Relaxed structures: amorphous As31Te50Se19

A learned potential made each cell by melting and quenching, and DFT then relaxed it at 0 K.

A cell of the glass, with its volume free (As30Se19Te49), relaxed in r2SCAN+rVV10:
98
Lattice="14.6357 0 0 0 14.6357 0 0 0 14.6357" pbc="T T T"
Te 9.14 8.563 0.221
Te 12.988 13.518 0.205
Te 11.836 3.282 0.4
As 5.295 4.912 0.412
Te 11.071 10.417 0.61
Te 8.962 0.82 1.094
Te 6.326 12.371 1.056
As 2.52 9.093 1.196
Te 9.329 4.805 1.687
Te 2.172 6.509 1.666
Te 14.599 10.075 1.971
Te 3.806 0.491 2.191
Te 1.867 2.505 2.152
Te 2.069 12.988 2.207
Te 13.517 4.629 2.34
Se 6.268 2.687 2.693
Te 7.819 8.775 2.664
Te 8.691 13.033 2.662
Se 3.945 9.789 3.009
As 8.703 2.621 3.051
Te 4.81 6.697 3.242
Se 11.58 8.039 3.214
Te 13.029 12.313 3.516
Te 12.195 2.562 3.816
As 9.968 9.634 4.002
Te 5.106 4.207 4.42
Se 5.096 12.823 4.45
Se 0.104 7.095 4.798
Te 11.071 14.016 4.795
Te 2.013 1.622 4.929
As 2.664 9.426 5.042
As 7.297 12.265 4.985
Te 9.347 5.078 5.244
As 12.344 6.72 5.166
As 14.127 10.869 5.504
As 7.637 7.102 5.556
Se 1.815 11.641 5.622
As 5.358 0.361 5.842
Se 0.618 3.375 6.157
Se 9.129 8.908 6.157
As 13.007 2.449 6.319
Se 4.674 9.485 6.371
Se 7.526 14.123 6.493
As 0.163 8.251 6.912
Te 0.081 14.166 6.891
As 4.463 7.126 6.957
Se 12.367 8.315 7.045
Te 10.843 12.454 7.101
Se 9.741 1.984 7.378
Te 6.571 2.927 7.493
As 13.406 12.049 7.589
Se 3.807 14.435 7.613
As 9.907 4.386 7.721
Te 12.517 4.644 7.73
Se 6.737 6.858 7.784
Te 3.937 3.43 8.273
Te 1.064 6.239 8.431
As 14.11 1.34 8.805
As 3.275 7.509 9.138
As 5.147 13.106 9.136
Se 3.567 11.302 9.428
Te 7.578 10.632 9.649
Te 9.64 7.135 9.739
Se 11.378 10.611 9.737
As 9.441 1.712 9.861
Se 7.185 2.619 10.005
Te 8.756 13.769 10.136
Te 4.164 5.308 10.275
As 0.52 9.924 10.42
Te 1.415 12.363 10.41
Te 12.563 0.037 10.478
Te 1.444 1.584 10.543
Te 12.307 7.002 10.617
Te 5.99 8.643 10.753
As 9.614 9.488 10.934
Te 4.732 14.381 11.401
As 9.877 4.473 11.639
As 13.4 4.011 11.661
Te 13.042 10.842 11.769
Te 0.546 5.924 12.092
As 4.419 10.246 12.214
As 7.239 14.333 12.223
As 14.426 0.403 12.343
Te 2.085 8.916 12.343
Se 8.035 5.665 12.669
As 11.793 5.501 12.819
Te 9.88 2.112 12.913
Te 4.904 3.079 13.179
Te 7.452 11.831 13.223
Se 4.761 6.655 13.43
As 14.008 2.568 13.553
Te 10.538 12.685 13.583
Te 2.15 2.552 13.813
Te 2.215 12.628 14.077
As 14.534 11.406 14.271
As 7.579 4.079 14.383
Te 5.201 8.948 14.521
Te 14.396 6.895 14.614

A cell of the glass, with its volume free (As32Se19Te51), relaxed in r2SCAN+rVV10:
102
Lattice="14.9469 0 0 0 14.9469 0 0 0 14.9469" pbc="T T T"
As 6.507 13.724 0.173
Te 7.442 11.19 0.316
Te 3.887 13.537 0.283
Te 11.291 6.914 0.435
Te 5.066 9.72 0.468
Te 2.198 1.998 0.641
As 14.66 7.867 0.594
Te 9.938 13.551 0.642
Te 11.346 1.553 0.717
Te 2.339 7.788 1.028
Te 8.916 4.498 1.461
Te 4.869 2.255 1.573
Se 0.303 11.461 1.598
Te 0.992 3.994 2.208
Te 9.787 8.426 2.159
As 14.129 9.49 2.422
Se 12.67 5.969 2.586
Te 4.806 4.832 2.658
Te 13.338 14.599 2.841
Te 6.717 14.215 2.858
Te 10.393 12.154 3.267
As 8.886 6.306 3.419
As 7.749 11.912 3.473
As 1.757 13.512 3.606
Se 6.131 9.592 3.687
Te 7.816 3.024 3.756
Se 3.135 11.564 3.786
Te 13.423 2.115 4.044
Se 0.792 8.688 4.028
As 2.861 3.711 4.051
As 10.984 5.071 4.062
Te 9.595 1.016 4.397
Te 4.448 7.773 4.601
Te 14.414 12.982 4.834
Se 3.087 0.007 4.99
As 13.823 7.573 5.116
Te 10.97 10.05 5.286
Se 14.681 5.291 5.414
As 2.113 5.656 5.461
As 11.432 2.314 5.806
Se 7.549 12.255 5.899
Te 8.677 8.464 6.04
As 4.021 11.462 5.986
As 6.459 10.142 6.059
Te 5.613 2.314 6.549
Te 11.164 6.381 6.463
Te 6.014 6.452 6.526
As 3.913 13.801 6.924
As 3.055 2.477 7.248
Te 14.706 1.604 7.32
Se 14.151 8.504 7.344
As 12.21 0.554 7.424
Se 2.69 10.107 7.433
As 0.861 11.662 7.432
Se 2.729 4.815 7.648
Te 11.236 11.505 7.688
Te 9.094 3.623 8.095
As 6.493 3.982 8.403
Se 2.119 13.458 8.445
Te 12.431 5.06 8.534
As 14.742 6.495 8.478
Te 8.928 14.539 8.506
As 8.584 9.551 8.738
As 5.345 7.801 8.786
As 11.836 1.776 9.536
Te 11.058 9.073 9.464
Se 7.568 7.55 9.701
Te 3.028 1.623 9.809
Te 14.701 11.292 9.8
As 0.343 1.423 9.869
As 9.365 1.761 9.897
As 10.544 13.136 10.002
Te 6.213 2.021 10.202
Se 14.945 3.774 10.402
As 5.763 12.545 10.375
Te 4.583 5.96 10.522
Te 1.459 9.355 10.709
Te 14.384 7.465 10.923
Se 12.164 14.755 10.882
Te 10.501 6.674 11.18
Te 7.665 10.849 11.232
Se 3.941 11.58 11.685
Te 6.542 14.425 12.061
As 9.305 12.674 12.158
Te 6.765 4.013 12.281
Te 11.228 10.794 12.462
Se 10.942 3.473 12.643
Te 2.908 2.523 12.701
As 0.649 3.9 12.697
As 3.237 13.683 12.661
Te 5.328 8.195 12.964
As 10.118 1.284 13.348
Te 2.912 6.907 13.335
Te 9.335 8.063 13.299
Te 0.718 13.084 13.279
Se 14.298 2.171 13.769
Se 14.35 9.432 13.759
Te 7.653 2.059 14.107
As 12.508 3.673 14.447
Te 7.185 6.324 14.429
As 1.317 10.785 14.435
Te 12.121 12.018 14.844

A cell of the glass, with its volume free (As30Se19Te49), relaxed in r2SCAN+rVV10:
98
Lattice="14.6918 0 0 0 14.6918 0 0 0 14.6918" pbc="T T T"
Te 1.332 1.977 0.038
Te 2.164 7.159 0.322
Se 14.486 11.226 0.485
Se 12.472 14.275 0.55
As 4.683 3.889 0.723
Te 11.481 8.622 0.684
Te 3.186 13.007 0.661
As 13.567 2.516 0.915
Te 13.452 5.116 1.009
As 10.846 12.562 1.138
Te 8.846 9.428 1.168
Te 5.48 9.914 1.543
As 5.623 12.522 1.56
As 14.375 13.34 1.688
As 6.845 6.125 1.821
As 1.511 10.253 1.863
Se 10.507 2.653 2.149
Se 6.676 3.72 2.1
Se 0.537 8.025 2.107
Se 3.164 5.001 2.287
Te 8.939 14.025 2.252
As 11.195 4.957 2.42
Se 4.252 1.373 2.583
Se 14.053 1.738 3.187
As 3.038 14.111 3.341
Te 4.822 6.772 3.469
Te 13.147 12.384 3.817
As 8.793 8.027 3.942
Se 4.95 12.719 3.94
As 1.139 3.055 4.14
Te 0.973 11.354 4.26
Te 12.352 8.255 4.439
As 12.079 4.07 4.665
Se 8.864 5.733 4.677
As 4.951 2.198 4.76
Te 14.412 5.235 4.83
Te 9.73 12.93 4.899
Te 6.519 8.875 5.049
Te 6.887 0.396 5.158
As 10.145 9.508 5.384
Te 8.931 2.368 5.49
Te 11.046 0.519 5.591
Te 2.722 8.237 5.863
Te 3.484 0.44 6.096
As 10.853 5.721 6.133
As 14.094 9.011 6.3
Te 1.081 1.807 6.479
Te 4.195 5.744 6.791
Se 13.685 12.865 7.356
Te 6.928 7.413 7.467
Te 6.146 12.038 7.574
Te 12.41 10.637 7.668
Se 2.544 12.001 7.674
Te 13.807 6.8 7.796
Te 9.386 8.954 7.827
Te 9.939 3.853 7.861
Te 5.712 3.408 7.976
Se 9.505 13.469 8.405
Te 2.548 8.771 8.577
As 0.862 13.372 8.779
As 2.568 6.141 8.933
As 4.267 12.376 9.354
As 7.968 11.885 9.497
Se 3.778 0.112 9.645
Te 13.429 3.863 9.794
As 7.206 0.802 10.021
As 12.7 0.167 10.147
Te 10.413 5.971 10.132
Te 13.271 8.316 10.07
Te 1.355 2.903 10.157
As 4.359 3.282 10.18
Te 7.595 5.879 10.315
As 0.373 11.804 10.636
As 10.364 14.099 10.56
Se 9.389 1.61 10.766
Te 4.337 5.853 10.9
Te 5.608 9.676 11.194
Se 6.958 13.352 11.176
Te 0.012 6.467 11.575
As 2.563 14.609 11.741
Te 12.455 2.224 11.782
Te 7.943 8.326 11.788
Te 6.165 2.304 11.947
Se 2.365 12.192 11.946
As 13.656 13.376 11.961
Te 11.915 11.439 12.274
As 11.258 5.414 12.702
Te 1.9 3.826 12.758
Te 1.215 8.712 12.774
Se 11.189 7.849 12.974
Te 4.533 0.269 13.544
As 10.062 12.898 13.534
Te 4.236 9.341 13.65
Te 8.208 11.074 13.628
Te 9.018 4.765 13.856
As 10.069 2.428 14.447
Te 8.007 0.814 14.492
Se 5.579 5.943 14.45

A cell of the glass, with its volume free (As32Se19Te51), relaxed in r2SCAN+rVV10:
102
Lattice="14.935 0 0 0 14.935 0 0 0 14.935" pbc="T T T"
Te 6.855 8.47 0.364
As 14.824 12.86 0.41
Te 7.091 0.141 0.636
As 2.395 6.325 0.671
Te 9.401 7.505 0.674
Te 12.677 2.01 0.85
As 2.308 13.323 0.938
As 9.935 0.918 0.994
Se 11.002 13.699 1.006
Se 8.294 11.292 1.121
As 6.246 12.52 1.204
Te 1.756 0.977 1.268
Te 7.937 3.891 1.417
As 5.32 3.405 1.605
As 14.048 5.222 1.739
Se 13.183 7.439 1.691
Se 12 4.007 2.295
Te 4.358 5.752 2.376
Te 1.102 10.027 2.53
As 9.538 12.728 2.638
Te 14.016 0.599 2.908
Te 14.726 12.564 3.021
Se 9.762 1.531 3.326
Te 11.256 10.891 3.437
As 14.179 8.48 3.684
Te 4.496 9.063 3.737
Se 1.443 3.403 3.788
Te 4.829 0.03 3.913
Se 1.077 7.022 4.119
Te 5.596 2.659 4.165
As 14.694 4.948 4.16
Te 9.203 9.234 4.211
Te 11.489 0.02 4.518
Te 7.006 6.101 4.545
As 2.326 0.107 4.841
As 10.852 5.816 4.96
Te 4.826 11.371 5.379
As 5.326 7.729 5.809
Te 2.379 12.628 6.04
Te 8.152 14.432 6.064
Te 3.416 5.766 6.222
Te 13.532 2.096 6.268
As 8.918 6.71 6.272
Te 12.41 7.396 6.363
Te 13.604 10.801 6.442
Te 8.179 10.419 6.526
Te 14.02 13.688 6.476
Te 2.62 1.979 6.712
As 11.047 4.131 6.819
Te 7.872 2.094 6.89
Te 5.678 13.821 7.233
Te 14.832 4.113 7.71
As 5.411 4.669 7.678
As 11.475 1.339 7.847
Te 1.894 7.45 7.866
Se 10.619 12.662 7.947
Se 9.111 5.058 8.024
As 12.595 5.458 8.229
Se 6.363 6.643 8.565
As 2.954 0.33 8.729
As 12.503 14.046 8.659
Te 9.098 9.156 8.783
Te 13.699 10.024 9.02
As 2.731 10.549 9.188
Te 5.354 10.091 9.44
Te 8.579 1.08 9.505
Te 6.3 12.646 9.683
Se 12.024 2.684 9.829
As 4.168 4.201 9.801
Te 11.042 10.924 9.811
Te 0.661 0.72 10.024
As 0.411 13.037 10.033
Te 4.636 1.644 10.23
As 2.567 7 10.405
As 9.718 3.241 10.505
Se 2.655 12.434 10.682
As 6.39 4.82 10.817
As 0.218 6.228 10.845
Se 1.826 9.216 11.002
Se 0.728 3.877 11.22
Te 10.933 14.349 11.369
Te 10.638 6.748 11.598
Se 6.092 7.004 11.804
As 14.679 12.989 12.443
Se 13.155 11.203 12.602
Te 9.045 12.757 12.599
Te 7.441 0.107 12.793
Te 13.212 0.267 12.777
Te 11.888 4.631 12.914
As 9.994 2.776 12.967
Te 6.037 3.157 13.002
Se 14.88 6.651 13.184
Te 1.234 1.22 13.405
As 0.442 4.159 13.583
Te 10.831 8.661 13.57
As 8.22 4.42 13.749
Te 3.683 13.966 13.697
Te 5.331 11.7 13.856
As 5.562 6.528 14.103
Se 3.594 7.924 14.249
Se 2.744 4.329 14.338
Te 14.625 10.282 14.844

A cell of the glass, with its volume free (As30Se19Te49), relaxed in r2SCAN+rVV10:
98
Lattice="14.8595 0 0 0 14.8595 0 0 0 14.8595" pbc="T T T"
Se 4.68 13.064 0.025
Se 5.906 3.228 0.33
As 5.271 5.588 0.355
Te 13.896 9.785 0.477
As 14.756 7.339 0.609
Te 3.26 8.413 0.716
Te 13.859 3.809 1.03
As 14.06 13.863 1.067
Te 10.465 10.731 1.377
Te 11.729 0.116 1.73
Te 2.14 11.67 1.829
Se 13.075 6.097 1.865
Te 7.768 10.539 1.888
Te 9.475 2.69 2.05
Se 0.808 0.427 2.171
As 9.608 5.949 2.239
As 4.74 12.16 2.278
As 1.569 7.458 2.455
As 6.719 3.448 2.626
Se 7.221 5.861 2.618
Te 7.119 14.732 2.905
As 11.501 8.833 2.983
Se 4.211 3.958 3.079
As 1.551 13.553 3.625
Te 4.442 14.323 3.771
Se 9.554 7.782 3.863
Te 1.011 9.585 3.963
As 1.156 3.322 4.078
As 8.343 10.856 4.43
Te 14.043 12.421 4.481
Te 13.516 3.714 4.689
Te 8.823 13.473 4.684
Te 9.599 2.328 4.795
Se 6.045 10.578 5.113
As 4.133 5.057 5.164
Se 1.746 5.332 5.242
Te 11.755 10.197 5.203
Te 12.904 14.831 5.303
As 7.487 3.702 5.584
Te 2.093 1.632 5.938
Se 5.937 1.918 6.183
Te 12.507 7.646 6.248
Te 0.316 8.378 6.417
Te 2.786 11.715 6.553
As 4.014 3.208 6.879
Te 6.446 7.769 6.871
Te 3.642 7.885 7.051
Te 13.847 4.846 7.227
Se 6.204 13.645 7.351
As 6.299 11.242 7.46
As 3.805 13.88 7.635
As 11.775 3.307 7.738
Te 13.918 0.44 7.831
Se 10.24 5.202 7.785
Te 8.854 11.481 7.878
As 8.255 3.847 7.957
Te 9.888 0.372 8.142
As 3.451 10.087 8.554
Te 6.551 5.657 8.741
Te 9.348 8.854 8.699
Te 12.014 9.623 9.006
As 1.729 4.189 9.629
Te 1.108 9.611 9.635
As 11.974 0.455 9.723
As 2.96 2 9.846
Se 3.774 13.054 9.903
Te 7.83 0.653 10.127
Se 12.14 2.862 10.071
As 1.385 13.046 10.208
Se 11.967 11.827 10.341
Te 13.697 6.381 10.386
Se 3.318 5.688 10.734
Te 5.905 9.3 10.751
Te 0.934 0.79 10.855
Te 9.482 4.732 11.511
As 0.184 4.423 11.63
Te 8.022 12.49 11.751
Te 4.352 2.766 12.14
Te 9.031 1.999 12.196
As 1.704 9.727 12.209
Te 5.269 0.116 12.279
As 1.607 6.367 12.271
Se 3.946 8.823 12.39
Te 12.073 7.052 12.626
Te 7.743 9.833 12.678
Te 1.6 12.312 12.704
As 13.312 9.447 12.793
Te 11.415 11.25 12.782
Se 6.27 6.162 13.073
Te 2.179 2.666 13.822
As 8.349 5.155 13.825
Se 14.146 0.303 13.897
Te 11.916 3.533 13.91
As 11.789 0.863 14.058
Te 8.636 13.789 14.099
Te 2.62 5.463 14.664
Te 9.56 7.334 14.724
As 6.292 14.824 14.793

A cell of the glass, with its volume free (As32Se19Te51), relaxed in r2SCAN+rVV10:
102
Lattice="14.8422 0 0 0 14.8422 0 0 0 14.8422" pbc="T T T"
Te 3.232 12.829 0.444
Te 6.246 0.83 0.553
Se 5.312 6.856 0.626
Te 14.787 10.241 0.584
Te 4.545 10.428 0.724
Se 12.487 1.958 0.773
Se 10.873 10.432 0.944
As 9.557 4.597 0.998
As 0.237 12.779 1.357
Te 9.781 2.04 1.743
Te 12.626 6.802 1.699
As 1.768 2.582 1.769
Te 7.494 12.351 1.823
Se 12.787 13.338 2.253
Se 3.922 3.68 2.352
Te 2.712 7.086 2.367
As 2.677 9.748 2.455
Se 14.745 3.823 2.649
As 6.516 6.653 2.737
Se 7.356 8.891 2.663
As 13.653 1.693 2.944
Te 7.249 3.025 2.871
As 12.26 11.088 2.874
As 9.546 13.441 3.037
Te 3.981 14.176 3.033
Te 14.114 7.686 3.889
Te 11.451 2.477 4.295
As 4.475 6.882 4.263
Se 10.408 11.604 4.351
As 5.828 11.126 4.469
As 4.326 4.367 4.64
Te 9.841 6.3 4.574
Te 2.321 12.551 4.601
As 2.074 1.71 4.708
Se 8.247 14.653 4.67
As 3.522 10.195 4.761
Te 8.471 3.936 5.232
Te 7.406 9.215 5.348
Se 2.063 4.141 5.509
Te 4.289 0.856 5.704
Te 12.359 8.709 5.866
As 13.572 5.21 6.029
As 13.774 13.67 6.022
Te 14.79 11.243 6.254
As 0.449 0.883 6.479
As 11.425 6.353 6.665
Te 5.61 12.547 6.697
As 8.184 13.338 6.68
Te 1.596 7.57 6.767
Te 12.759 2.85 7.054
Se 11.1 14.792 7.222
Se 7.618 0.623 7.755
Te 3.273 4.012 8.146
As 14.505 6.373 8.091
Te 2.098 0.041 8.248
Te 6.387 6.753 8.317
Te 6.981 9.82 8.296
As 12.856 13.435 8.313
Te 10.321 3.519 8.458
Te 9.154 8.067 8.463
Te 6.886 3.895 8.644
Te 11.223 10.06 8.72
As 9.777 0.934 8.974
Te 3.136 8.317 8.986
Te 14.756 10.682 8.99
As 2.545 10.994 9.159
Te 0.733 4.226 9.302
Te 14.52 0.167 9.721
Se 5.449 12.665 9.975
Te 5.369 0.761 10.088
Te 12.273 7.952 10.455
Te 8.345 12.863 10.52
Te 4.895 3.631 10.591
Se 12.828 5.028 11.076
Te 6.779 6.938 11.209
Te 0.614 8.133 11.456
As 9.373 10.535 11.529
Se 2.434 11.299 11.552
Te 10.982 12.595 11.712
Te 4.88 8.857 11.76
Te 3.385 0.201 12.04
Te 12.247 1.323 11.998
As 0.057 5.218 12.144
As 4.491 12.571 12.184
Te 9.586 1.968 12.427
As 9.795 4.618 12.395
Te 11.395 8.613 13.011
Te 7.251 14.264 13.025
Te 2.813 7.433 13.076
Se 0.36 2.957 13.214
Se 8.042 10.592 13.581
Se 4.04 3.602 13.833
Te 14.82 14.077 13.903
As 7.884 4.374 14.011
As 12.526 10.81 14.068
Se 11.351 4.899 14.215
Te 7.641 6.983 14.276
Te 14.499 7.054 14.347
As 12.31 14.726 14.266
As 3.873 1.315 14.482
As 8.873 12.647 14.457
As 1.826 4.166 14.645
